Relaxed structures from a DFT study of an adlayer of Al(CH3) on W(110)

They can include metastable forms and reference structures, such as a clean host or a free molecule. Learned potentials proposed many of the starting structures, and made any amorphous part.

A slab (Al8C8H24W64), relaxed in rev-vdW-DF2 with the first 32 atoms held:
104
Lattice="10.9878 0 0 -3.6626 10.3594 0 0 0 25" pbc="T T F"
W 0 0 6
W 2.747 0 6
W 5.494 0 6
W 8.241 0 6
W -0.916 2.59 6
W 1.831 2.59 6
W 4.578 2.59 6
W 7.325 2.59 6
W -1.831 5.18 6
W 0.916 5.18 6
W 3.663 5.18 6
W 6.41 5.18 6
W -2.747 7.769 6
W 0 7.769 6
W 2.747 7.769 6
W 5.494 7.769 6
W 0.916 1.295 8.243
W 3.663 1.295 8.243
W 6.41 1.295 8.243
W 9.156 1.295 8.243
W 0 3.885 8.243
W 2.747 3.885 8.243
W 5.494 3.885 8.243
W 8.241 3.885 8.243
W -0.916 6.475 8.243
W 1.831 6.475 8.243
W 4.578 6.475 8.243
W 7.325 6.475 8.243
W -1.831 9.064 8.243
W 0.916 9.064 8.243
W 3.663 9.064 8.243
W 6.41 9.064 8.243
W 2.75 0.004 10.494
W 5.489 0.004 10.469
W 8.244 0.005 10.494
W 10.983 0.004 10.469
W 1.837 2.586 10.468
W 4.576 2.586 10.495
W 7.33 2.586 10.469
W 10.069 2.585 10.494
W 0.919 5.184 10.494
W 3.658 5.183 10.469
W 6.413 5.184 10.495
W 9.151 5.183 10.469
W 0.005 7.766 10.469
W 2.743 7.765 10.494
W 5.499 7.766 10.469
W 8.237 7.765 10.495
W 0.916 1.295 12.674
W 6.41 1.295 12.675
W 0.001 3.884 12.687
W 2.747 3.885 12.675
W 5.494 3.884 12.688
W 8.241 3.885 12.674
W -0.915 6.474 12.673
W 4.578 6.475 12.673
W -1.831 9.065 12.688
W 0.915 9.065 12.675
W 3.662 9.065 12.687
W 6.409 9.065 12.675
W 3.662 1.295 12.778
W 9.156 1.295 12.778
W 1.831 6.475 12.778
W 7.325 6.475 12.779
Al 1.726 2.662 14.785
Al 7.222 2.663 14.785
Al -1.732 5.111 14.786
Al 3.761 5.111 14.786
Al -0.104 7.842 14.785
Al 5.388 7.842 14.786
Al -3.564 10.291 14.786
Al 1.931 10.29 14.786
C 1.46 2.852 16.734
C 6.953 2.853 16.733
C -1.457 4.915 16.733
C 4.034 4.919 16.733
C -0.377 8.034 16.732
C 5.114 8.038 16.732
C -3.295 10.099 16.734
C 2.197 10.1 16.735
H 1.35 0.132 17.027
H 6.842 0.133 17.029
H 0.478 2.459 17.027
H 5.97 2.46 17.026
H 1.505 3.91 17.027
H 3.991 3.861 17.025
H 6.998 3.911 17.026
H 9.489 3.857 17.024
H -0.473 5.307 17.025
H 5.018 5.311 17.025
H -1.361 7.641 17.023
H 4.13 7.646 17.023
H 2.152 9.042 17.029
H 7.647 9.041 17.027
H -0.334 9.093 17.024
H 5.157 9.096 17.023
H 5.095 0.282 17.314
H 10.591 0.281 17.315
H 2.225 2.311 17.314
H 7.716 2.312 17.315
H 3.271 5.458 17.316
H 8.768 5.454 17.318
H 0.386 7.495 17.317
H 5.877 7.499 17.318

A slab (Al8C8H24W64), relaxed in rev-vdW-DF2 with the first 32 atoms held:
104
Lattice="10.9878 0 0 -3.6626 10.3594 0 0 0 25" pbc="T T F"
W 0 0 6
W 2.747 0 6
W 5.494 0 6
W 8.241 0 6
W -0.916 2.59 6
W 1.831 2.59 6
W 4.578 2.59 6
W 7.325 2.59 6
W -1.831 5.18 6
W 0.916 5.18 6
W 3.663 5.18 6
W 6.41 5.18 6
W -2.747 7.769 6
W 0 7.769 6
W 2.747 7.769 6
W 5.494 7.769 6
W 0.916 1.295 8.243
W 3.663 1.295 8.243
W 6.41 1.295 8.243
W 9.156 1.295 8.243
W 0 3.885 8.243
W 2.747 3.885 8.243
W 5.494 3.885 8.243
W 8.241 3.885 8.243
W -0.916 6.475 8.243
W 1.831 6.475 8.243
W 4.578 6.475 8.243
W 7.325 6.475 8.243
W -1.831 9.064 8.243
W 0.916 9.064 8.243
W 3.663 9.064 8.243
W 6.41 9.064 8.243
W 1.826 10.356 10.449
W 2.748 0 10.489
W 8.242 0.004 10.489
W 10.985 0.005 10.464
W 1.826 2.589 10.454
W 4.573 2.584 10.486
W 7.327 2.599 10.492
W 10.063 2.595 10.5
W 0.921 5.176 10.493
W 3.674 5.178 10.492
W 6.406 5.18 10.507
W 9.15 5.187 10.477
W -2.747 7.782 10.466
W 0.004 7.759 10.479
W 2.757 7.758 10.501
W 5.494 7.766 10.471
W 0.913 1.289 12.673
W 3.633 1.29 12.687
W 6.393 1.273 12.661
W -0.021 3.903 12.668
W 2.743 3.861 12.682
W 8.259 3.949 12.709
W -0.919 6.445 12.653
W 4.6 6.473 12.748
W 7.377 6.566 12.672
W -1.812 9.041 12.71
W 0.921 9.061 12.683
W 3.657 9.06 12.68
W 6.406 9.095 12.668
W 9.152 1.323 12.751
W 5.473 3.843 12.791
W 1.841 6.456 12.762
Al 5.358 0.081 14.791
Al 7.338 2.387 14.79
Al 1.653 2.662 14.79
Al 3.595 5.1 14.835
Al 6.517 5.241 14.806
Al 0.131 7.809 14.785
Al 5.274 8.055 14.807
Al -3.524 10.27 14.791
C 5.03 0.32 16.732
C 7.892 2.362 16.69
C 1.166 2.895 16.691
H 8.202 5.363 16.702
C 7.136 5.635 16.651
C -0.11 7.318 16.677
C 4.686 8.467 16.652
C -3.21 9.966 16.722
C 3.577 5.163 16.818
H -0.389 6.255 16.755
H 3.654 8.11 16.793
H 4.693 9.559 16.794
H 0.218 2.378 16.896
H 8.743 3.039 16.856
H 1.023 3.965 16.907
H 7.055 6.702 16.901
H 7.773 8.885 16.934
H 1.435 0.006 17.02
H 8.214 1.341 16.951
H 4.915 1.393 16.96
H 0.446 10.166 17.045
H 3.715 4.156 17.24
H 2.612 5.547 17.185
H 4.367 5.811 17.219
H 0.823 7.471 17.243
H -0.901 7.913 17.158
H 2.194 10.295 17.349
H 10.68 0.077 17.364
H 1.92 2.509 17.393
H 7.086 2.645 17.383
H 6.59 5.06 17.413
H 5.308 8.025 17.443

A slab (Al10C10H30W64), relaxed in rev-vdW-DF2 with the first 32 atoms held:
114
Lattice="10.9878 0 0 -3.6626 10.3594 0 0 0 25" pbc="T T F"
W 0 0 6
W 2.747 0 6
W 5.494 0 6
W 8.241 0 6
W -0.916 2.59 6
W 1.831 2.59 6
W 4.578 2.59 6
W 7.325 2.59 6
W -1.831 5.18 6
W 0.916 5.18 6
W 3.663 5.18 6
W 6.41 5.18 6
W -2.747 7.769 6
W 0 7.769 6
W 2.747 7.769 6
W 5.494 7.769 6
W 0.916 1.295 8.243
W 3.663 1.295 8.243
W 6.41 1.295 8.243
W 9.156 1.295 8.243
W 0 3.885 8.243
W 2.747 3.885 8.243
W 5.494 3.885 8.243
W 8.241 3.885 8.243
W -0.916 6.475 8.243
W 1.831 6.475 8.243
W 4.578 6.475 8.243
W 7.325 6.475 8.243
W -1.831 9.064 8.243
W 0.916 9.064 8.243
W 3.663 9.064 8.243
W 6.41 9.064 8.243
W 6.415 5.176 10.444
W 2.741 7.774 10.444
W 2.734 0.009 10.487
W 5.481 0.009 10.497
W -0.902 2.58 10.487
W 1.839 2.6 10.494
W 4.573 2.592 10.475
W 7.338 2.581 10.497
W -1.819 5.171 10.497
W 0.919 5.176 10.475
W 3.666 5.185 10.475
W -0.012 7.778 10.497
W 5.49 7.764 10.475
W 8.237 7.774 10.475
W 7.318 10.349 10.494
W 4.583 10.357 10.475
W 4.578 6.475 12.647
W 0.916 1.295 12.708
W 3.666 1.327 12.735
W 6.41 1.295 12.734
W 9.153 1.263 12.736
W 0.029 3.899 12.735
W 5.513 3.892 12.659
W 8.25 3.878 12.694
W -0.916 6.475 12.735
W 1.832 6.496 12.659
W 7.325 6.454 12.659
W -1.861 9.05 12.735
W 0.907 9.071 12.694
W 3.643 9.058 12.659
W 2.795 3.953 12.755
W 6.361 8.996 12.755
Al 0.007 0.013 14.844
Al 7.998 0.024 14.83
Al 1.824 2.576 14.844
Al 4.821 2.566 14.83
Al 9.78 2.798 14.816
Al 6.291 5.263 14.774
Al 0.818 5.398 14.83
Al -2.649 7.551 14.83
Al 2.866 7.686 14.774
Al -0.623 10.151 14.816
H 8.006 2.981 16.609
C 9.051 3.316 16.575
H 9.043 4.412 16.622
H 0.116 8.537 16.62
C 0.106 9.633 16.574
H 1.15 9.97 16.609
C 5.945 5.506 16.7
C 3.213 7.444 16.699
C 7.728 0.145 16.789
C 5.09 2.445 16.79
C 1.863 2.635 16.837
C 0.618 5.608 16.79
C -2.447 7.34 16.79
C 7.292 10.312 16.836
H 3.219 6.376 16.942
H 5.939 6.574 16.942
H 6.15 2.594 17.035
H 4.959 5.104 16.957
H -2.163 6.306 17.028
H 0.335 6.641 17.03
H 4.199 7.846 16.956
H 3.006 10.356 17.034
H 8.033 1.115 17.196
H 4.784 1.477 17.196
H 2.447 3.495 17.187
H -0.145 4.945 17.209
H -1.683 8.002 17.208
H 6.708 9.451 17.185
H 10.495 0.858 17.253
H 2.322 1.728 17.253
H 0.852 2.728 17.253
H 4.524 3.215 17.326
H 6.693 5.013 17.337
H 1.554 5.399 17.319
H 7.605 7.549 17.32
H 2.466 7.937 17.337
H 4.632 9.736 17.326
H -2.684 10.219 17.253
H 9.565 2.934 17.47
H -0.408 10.012 17.469

A slab (Al10C10H30W64), relaxed in rev-vdW-DF2 with the first 32 atoms held:
114
Lattice="10.9878 0 0 -3.6626 10.3594 0 0 0 25" pbc="T T F"
W 0 0 6
W 2.747 0 6
W 5.494 0 6
W 8.241 0 6
W -0.916 2.59 6
W 1.831 2.59 6
W 4.578 2.59 6
W 7.325 2.59 6
W -1.831 5.18 6
W 0.916 5.18 6
W 3.663 5.18 6
W 6.41 5.18 6
W -2.747 7.769 6
W 0 7.769 6
W 2.747 7.769 6
W 5.494 7.769 6
W 0.916 1.295 8.243
W 3.663 1.295 8.243
W 6.41 1.295 8.243
W 9.156 1.295 8.243
W 0 3.885 8.243
W 2.747 3.885 8.243
W 5.494 3.885 8.243
W 8.241 3.885 8.243
W -0.916 6.475 8.243
W 1.831 6.475 8.243
W 4.578 6.475 8.243
W 7.325 6.475 8.243
W -1.831 9.064 8.243
W 0.916 9.064 8.243
W 3.663 9.064 8.243
W 6.41 9.064 8.243
W 1.825 10.357 10.434
W 2.733 0.011 10.494
W 10.979 0.011 10.472
W 1.818 2.596 10.476
W 4.567 2.591 10.492
W 7.328 2.599 10.495
W 10.059 2.579 10.493
W -1.82 5.176 10.489
W 0.93 5.188 10.485
W 3.668 5.182 10.495
W 6.416 5.173 10.504
W -2.734 7.776 10.469
W 0.002 7.756 10.484
W 2.759 7.762 10.487
W 5.499 7.762 10.454
W 4.572 10.358 10.476
W 7.409 6.552 12.638
W 0.92 9.075 12.644
W 3.666 9.056 12.648
W 0.889 1.28 12.727
W 3.636 1.291 12.681
W 6.375 1.262 12.652
W -0.005 3.883 12.682
W 2.752 3.895 12.714
W -0.9 6.458 12.711
W 4.617 6.479 12.731
W -1.835 9.041 12.72
W 6.398 9.08 12.656
W 9.097 1.26 12.774
W 5.482 3.862 12.775
W 8.249 3.907 12.767
W 1.882 6.523 12.785
Al 2.09 2.395 14.813
Al 7.064 2.433 14.835
Al -0.91 2.699 14.84
Al 0.793 5.139 14.834
Al 6.603 5.246 14.772
Al 5.297 8.023 14.793
Al -0.089 8.054 14.793
Al 7.377 10.206 14.829
Al 1.892 10.259 14.773
Al 3.742 5.103 14.861
H 7.52 7.019 16.407
C 7.33 5.94 16.483
C 2.743 1.971 16.628
H 8.305 5.447 16.629
H 2.79 0.878 16.721
H 3.763 2.363 16.735
C -0.644 8.149 16.684
C 4.775 8.324 16.67
C 1.951 10.011 16.737
C 6.852 2.596 16.807
C 10.005 2.656 16.827
C 3.996 5.001 16.836
C 0.777 5.327 16.814
H 3.772 7.914 16.842
C -3.506 9.998 16.799
H -1.497 7.487 16.875
H -0.958 9.179 16.897
H 4.73 9.403 16.863
H 1.881 8.946 16.987
H 5.785 2.487 17.051
H 4.903 4.432 17.079
H 1.438 6.139 17.147
H 7.691 8.955 17.07
H 6.545 0.029 17.169
H 4.78 0.169 17.233
H 0.935 0.265 17.249
H 9.396 1.82 17.185
H 7.207 3.546 17.223
H 9.562 3.585 17.211
H -0.243 5.552 17.153
H 7.384 1.796 17.336
H 0.016 2.548 17.266
H 1.098 4.404 17.31
H 3.159 4.492 17.321
H 4.097 5.992 17.293
H 6.532 10.272 17.27
H 6.695 5.756 17.359
H 0.152 7.891 17.39
H 5.467 7.878 17.396
H 2.143 2.358 17.464

A slab (Al10C10H30W64), relaxed in rev-vdW-DF2 with the first 32 atoms held:
114
Lattice="10.9878 0 0 -3.6626 10.3594 0 0 0 25" pbc="T T F"
W 0 0 6
W 2.747 0 6
W 5.494 0 6
W 8.241 0 6
W -0.916 2.59 6
W 1.831 2.59 6
W 4.578 2.59 6
W 7.325 2.59 6
W -1.831 5.18 6
W 0.916 5.18 6
W 3.663 5.18 6
W 6.41 5.18 6
W -2.747 7.769 6
W 0 7.769 6
W 2.747 7.769 6
W 5.494 7.769 6
W 0.916 1.295 8.243
W 3.663 1.295 8.243
W 6.41 1.295 8.243
W 9.156 1.295 8.243
W 0 3.885 8.243
W 2.747 3.885 8.243
W 5.494 3.885 8.243
W 8.241 3.885 8.243
W -0.916 6.475 8.243
W 1.831 6.475 8.243
W 4.578 6.475 8.243
W 7.325 6.475 8.243
W -1.831 9.064 8.243
W 0.916 9.064 8.243
W 3.663 9.064 8.243
W 6.41 9.064 8.243
W 2.744 0.003 10.497
W 5.487 0.016 10.496
W -0.896 2.594 10.473
W 1.839 2.574 10.496
W 4.581 2.587 10.497
W 7.319 2.594 10.488
W -1.825 5.169 10.472
W 0.929 5.176 10.492
W 3.676 5.186 10.475
W 6.41 5.177 10.454
W -2.747 7.772 10.454
W -0.014 7.763 10.475
W 2.733 7.773 10.492
W 5.488 7.78 10.472
W -3.656 10.355 10.488
W 4.559 10.355 10.474
W 9.156 1.295 12.631
W 7.326 6.475 12.645
W 0.03 3.895 12.716
W 2.785 3.907 12.692
W 5.539 3.915 12.715
W 8.294 3.899 12.685
W -0.957 6.384 12.662
W 1.831 6.475 12.704
W 4.62 6.566 12.662
W -1.876 9.034 12.715
W 0.878 9.042 12.692
W 3.632 9.054 12.716
W 6.356 9.05 12.685
W 0.916 1.285 12.787
W 3.663 1.295 12.775
W 6.408 1.305 12.787
Al 8.487 0.002 14.776
Al 9.825 2.587 14.776
Al 6.714 5.101 14.806
Al 3.635 5.242 14.762
Al 0.026 7.709 14.763
Al 7.933 7.85 14.806
Al 2.431 0.031 14.877
Al 4.89 2.56 14.876
Al 1.767 2.907 14.87
Al 1.894 10.045 14.869
H -0.807 6.02 16.497
H 4.476 6.931 16.491
C 3.782 6.079 16.551
C -0.119 6.877 16.554
C 9.65 2.812 16.732
C 7.121 4.951 16.732
C 7.528 8 16.732
C 4.996 10.134 16.732
C 1.773 3.355 16.808
H 2.798 6.472 16.843
C 1.885 9.602 16.808
C 2.23 0.115 16.852
C 5.089 2.481 16.852
H 1.23 4.306 16.923
H 8.117 5.367 16.93
H 0.867 6.493 16.851
H 6.533 7.584 16.932
H 2.428 8.652 16.928
H 8.611 2.624 17.027
H 6.035 10.321 17.029
H 1.196 0.433 17.055
H 6.123 2.163 17.058
H -1.064 3.824 17.062
H 7.13 3.907 17.051
H 7.52 9.044 17.051
H 4.72 9.123 17.06
H 2.788 3.497 17.196
H 0.869 9.459 17.194
H 8.031 0.493 17.275
H 2.891 0.845 17.329
H 4.427 1.753 17.33
H -0.71 2.094 17.275
H 4.943 3.454 17.336
H 4.122 5.401 17.345
H -0.465 7.556 17.344
H -1.286 9.503 17.339
H 1.278 2.609 17.438
H 6.4 5.488 17.361
H 8.25 7.463 17.36
H 2.377 10.35 17.439

A slab (Al10C10H30W64), relaxed in rev-vdW-DF2 with the first 32 atoms held:
114
Lattice="10.9878 0 0 -3.6626 10.3594 0 0 0 25" pbc="T T F"
W 0 0 6
W 2.747 0 6
W 5.494 0 6
W 8.241 0 6
W -0.916 2.59 6
W 1.831 2.59 6
W 4.578 2.59 6
W 7.325 2.59 6
W -1.831 5.18 6
W 0.916 5.18 6
W 3.663 5.18 6
W 6.41 5.18 6
W -2.747 7.769 6
W 0 7.769 6
W 2.747 7.769 6
W 5.494 7.769 6
W 0.916 1.295 8.243
W 3.663 1.295 8.243
W 6.41 1.295 8.243
W 9.156 1.295 8.243
W 0 3.885 8.243
W 2.747 3.885 8.243
W 5.494 3.885 8.243
W 8.241 3.885 8.243
W -0.916 6.475 8.243
W 1.831 6.475 8.243
W 4.578 6.475 8.243
W 7.325 6.475 8.243
W -1.831 9.064 8.243
W 0.916 9.064 8.243
W 3.663 9.064 8.243
W 6.41 9.064 8.243
W 2.74 0.001 10.473
W 5.475 0.003 10.487
W 8.23 0.006 10.489
W 1.831 2.604 10.487
W 4.562 2.588 10.494
W 7.31 2.593 10.466
W 10.06 2.59 10.49
W -1.815 5.182 10.494
W 0.916 5.165 10.487
W 3.674 5.179 10.49
W 6.425 5.177 10.466
W -2.728 7.767 10.487
W 0.006 7.768 10.473
W 2.762 7.783 10.461
W 5.505 7.764 10.489
W 7.31 10.346 10.461
W 0.869 1.283 12.639
W 1.878 6.487 12.639
W 3.616 1.261 12.747
W 6.368 1.302 12.717
W 9.124 1.26 12.69
W 5.489 3.913 12.69
W 8.246 3.856 12.69
W -0.869 6.508 12.747
W 4.61 6.509 12.69
W 7.367 6.467 12.717
W 0.884 9.03 12.676
W 6.387 9.01 12.686
W -1.8 9.099 12.676
W 3.685 9.119 12.686
W -0.002 3.897 12.784
W 2.749 3.873 12.784
Al 10.887 0.135 14.747
Al 2.848 7.635 14.747
Al 5.3 0.094 14.801
Al 1.564 2.458 14.837
Al 7.453 2.462 14.828
Al 1.182 5.312 14.838
Al 6.281 5.307 14.828
Al -2.553 7.675 14.802
Al 4.451 2.886 14.851
Al -1.704 4.883 14.851
C 3.573 8.14 16.516
C 6.497 9.988 16.515
H 9.147 0.036 16.597
H 4.586 7.734 16.599
C -1.969 8.137 16.638
H 6.403 8.896 16.58
H 3.664 9.232 16.584
C 1.049 9.99 16.636
H -0.937 7.774 16.749
H 0.018 10.353 16.744
C 7.754 2.15 16.765
C 1.279 2.202 16.795
C 4.383 2.848 16.839
C -1.637 4.921 16.839
C 1.467 5.566 16.796
C 5.979 5.62 16.765
H 1.031 8.904 16.792
H -1.95 9.223 16.794
H 8.831 2.045 16.951
H 0.202 2.251 17.018
H 2.544 5.516 17.019
H 4.902 5.723 16.951
H 1.639 1.214 17.122
H 7.262 1.226 17.102
H 6.469 6.545 17.102
H 1.107 6.553 17.124
H 3.805 2.005 17.224
H 3.899 3.773 17.183
H -1.156 3.996 17.185
H -1.058 5.763 17.225
H 5.38 2.802 17.287
H 8.352 4.971 17.286
H 5.326 0.081 17.43
H 1.787 2.956 17.403
H 7.399 2.972 17.397
H 0.958 4.811 17.403
H 6.335 4.799 17.398
H -2.585 7.688 17.43
H 2.983 7.791 17.373
H 7.088 10.334 17.372

A slab (Al12C12H36W64), relaxed in rev-vdW-DF2 with the first 32 atoms held:
124
Lattice="10.9878 0 0 -3.6626 10.3594 0 0 0 25" pbc="T T F"
W 0 0 6
W 2.747 0 6
W 5.494 0 6
W 8.241 0 6
W -0.916 2.59 6
W 1.831 2.59 6
W 4.578 2.59 6
W 7.325 2.59 6
W -1.831 5.18 6
W 0.916 5.18 6
W 3.663 5.18 6
W 6.41 5.18 6
W -2.747 7.769 6
W 0 7.769 6
W 2.747 7.769 6
W 5.494 7.769 6
W 0.916 1.295 8.243
W 3.663 1.295 8.243
W 6.41 1.295 8.243
W 9.156 1.295 8.243
W 0 3.885 8.243
W 2.747 3.885 8.243
W 5.494 3.885 8.243
W 8.241 3.885 8.243
W -0.916 6.475 8.243
W 1.831 6.475 8.243
W 4.578 6.475 8.243
W 7.325 6.475 8.243
W -1.831 9.064 8.243
W 0.916 9.064 8.243
W 3.663 9.064 8.243
W 6.41 9.064 8.243
W 8.241 0 10.472
W 10.982 0.005 10.469
W -0.917 2.591 10.472
W 1.825 2.596 10.47
W 4.579 2.591 10.495
W 7.331 2.585 10.47
W -1.825 5.176 10.472
W 0.917 5.18 10.478
W 3.655 5.184 10.474
W 6.409 5.18 10.498
W -2.746 7.769 10.498
W 0.009 7.764 10.474
W 2.745 7.769 10.477
W 5.486 7.773 10.47
W -0.916 10.358 10.496
W 1.837 10.354 10.472
W 0.918 1.296 12.704
W 3.662 1.294 12.707
W 6.408 1.298 12.711
W 9.157 1.295 12.693
W -0.001 3.885 12.696
W 2.749 3.879 12.725
W 5.492 3.887 12.706
W 8.238 3.887 12.711
W -0.917 6.479 12.717
W 1.833 6.473 12.71
W 4.584 6.475 12.718
W 7.325 6.475 12.715
W -1.828 9.062 12.707
W 0.912 9.066 12.725
W 3.661 9.066 12.694
W 6.409 9.06 12.703
Al 8.217 0.01 14.829
Al 5.191 0.226 14.833
Al 2.13 2.358 14.842
Al 10.068 2.596 14.834
Al 7.061 2.788 14.824
Al 3.915 5.008 14.837
Al 0.946 5.143 14.84
Al 8.908 5.36 14.825
Al 5.753 7.599 14.844
Al 2.743 7.787 14.838
Al -3.437 10.191 14.795
Al -0.225 7.92 14.856
C -2.898 9.837 16.645
H -1.812 9.93 16.641
C 6.624 3.002 16.732
C 8.353 0.044 16.809
C 4.967 0.538 16.769
C 2.232 2.05 16.793
C 9.945 2.564 16.817
H 5.546 3.149 16.765
C 0.994 4.988 16.818
C 4.141 4.959 16.798
C 8.587 5.533 16.761
C 6.007 7.518 16.805
C -0.315 7.924 16.837
C 2.73 7.923 16.817
H 4.659 1.572 16.912
H 7.506 5.496 16.899
H 7.85 8.812 16.911
H 2.666 1.072 16.975
H 5.206 5.031 17.024
H 7.044 7.253 17.006
H 8.912 2.704 17.137
H 1.339 4.001 17.114
H 2.394 8.915 17.114
H 5.734 10.291 17.105
H 8.016 0.993 17.213
H 10.28 1.606 17.214
H 1.241 2.049 17.25
H 7.089 3.864 17.203
H 3.782 4.035 17.249
H 0.002 5.144 17.247
H -2.053 6.485 17.157
H -0.061 6.947 17.241
H 3.725 7.761 17.231
H -1.319 8.172 17.182
H 0.525 10.272 17.207
H 5.887 0.392 17.341
H 2.849 2.766 17.336
H -0.442 3.343 17.277
H 1.677 5.695 17.281
H 3.629 5.783 17.296
H 5.392 6.772 17.3
H 2.044 7.223 17.284
H 5.821 8.475 17.287
H 0.371 8.635 17.29
H 4.121 9.61 17.284
H 0.386 0.132 17.437
H 6.829 2.134 17.357
H 9.026 4.732 17.361

A slab (Al12C12H36W64), relaxed in rev-vdW-DF2 with the first 32 atoms held:
124
Lattice="10.9878 0 0 -3.6626 10.3594 0 0 0 25" pbc="T T F"
W 0 0 6
W 2.747 0 6
W 5.494 0 6
W 8.241 0 6
W -0.916 2.59 6
W 1.831 2.59 6
W 4.578 2.59 6
W 7.325 2.59 6
W -1.831 5.18 6
W 0.916 5.18 6
W 3.663 5.18 6
W 6.41 5.18 6
W -2.747 7.769 6
W 0 7.769 6
W 2.747 7.769 6
W 5.494 7.769 6
W 0.916 1.295 8.243
W 3.663 1.295 8.243
W 6.41 1.295 8.243
W 9.156 1.295 8.243
W 0 3.885 8.243
W 2.747 3.885 8.243
W 5.494 3.885 8.243
W 8.241 3.885 8.243
W -0.916 6.475 8.243
W 1.831 6.475 8.243
W 4.578 6.475 8.243
W 7.325 6.475 8.243
W -1.831 9.064 8.243
W 0.916 9.064 8.243
W 3.663 9.064 8.243
W 6.41 9.064 8.243
W 2.747 0 10.497
W 8.24 0 10.474
W 10.982 0.005 10.472
W -0.915 2.589 10.474
W 1.824 2.594 10.471
W 4.579 2.59 10.497
W 7.332 2.585 10.471
W -1.825 5.176 10.472
W 0.915 5.18 10.474
W 3.657 5.184 10.472
W 6.41 5.18 10.497
W -2.746 7.77 10.497
W 0.007 7.764 10.471
W 2.747 7.769 10.474
W 5.487 7.774 10.471
W 1.838 10.355 10.472
W 0.923 1.296 12.717
W 3.661 1.293 12.711
W 6.409 1.302 12.717
W 9.158 1.293 12.696
W -0.002 3.885 12.696
W 2.748 3.881 12.711
W 5.493 3.882 12.711
W 8.237 3.884 12.712
W -0.916 6.482 12.717
W 1.832 6.473 12.696
W 4.585 6.476 12.717
W 7.323 6.473 12.711
W -1.832 9.062 12.711
W 0.912 9.064 12.712
W 3.661 9.065 12.696
W 6.411 9.061 12.711
Al 8.222 0.007 14.832
Al 5.23 0.169 14.817
Al 2.097 2.409 14.849
Al -0.902 2.574 14.832
Al 7.066 2.779 14.849
Al 3.91 4.987 14.816
Al 0.897 5.186 14.832
Al 8.893 5.349 14.817
Al 5.759 7.588 14.849
Al 2.76 7.754 14.832
Al -0.259 7.959 14.849
Al -3.415 10.167 14.816
C 4.947 0.492 16.736
C 4.313 4.826 16.734
C 8.609 5.672 16.736
C -3.012 10.006 16.734
H 1.658 0.043 16.85
C 8.188 0.028 16.815
C 2.366 2.404 16.811
C -0.868 2.546 16.815
C 6.975 3.029 16.812
C 0.863 5.207 16.815
H 5.321 5.222 16.85
C 6.029 7.584 16.811
C 2.795 7.726 16.815
C -0.35 8.209 16.812
H 4.986 1.574 16.855
H -2.339 6.754 16.855
H 3.41 2.182 17.014
H 6.417 3.938 17.019
H 7.073 7.361 17.014
H -0.908 9.118 17.019
H 3.964 0.157 17.065
H 4.324 3.788 17.062
H 7.627 5.337 17.065
H -3.001 8.967 17.062
H 7.724 0.937 17.192
H 9.501 1.754 17.222
H 0.145 2.411 17.19
H 7.965 3.159 17.245
H 2.159 3.379 17.246
H 9.738 3.487 17.209
H 0.323 4.358 17.222
H 1.878 5.161 17.207
H 0.399 6.116 17.192
H 2.175 6.933 17.222
H 3.807 7.591 17.19
H 0.639 8.338 17.245
H 5.822 8.559 17.246
H 2.413 8.667 17.209
H 3.986 9.538 17.222
H 5.541 10.341 17.207
H 5.701 0.069 17.406
H 0.004 0.217 17.406
H 1.783 1.669 17.362
H 6.48 2.232 17.363
H -1.624 5.249 17.406
H 3.666 5.397 17.406
H 5.445 6.849 17.362
H -0.846 7.411 17.363
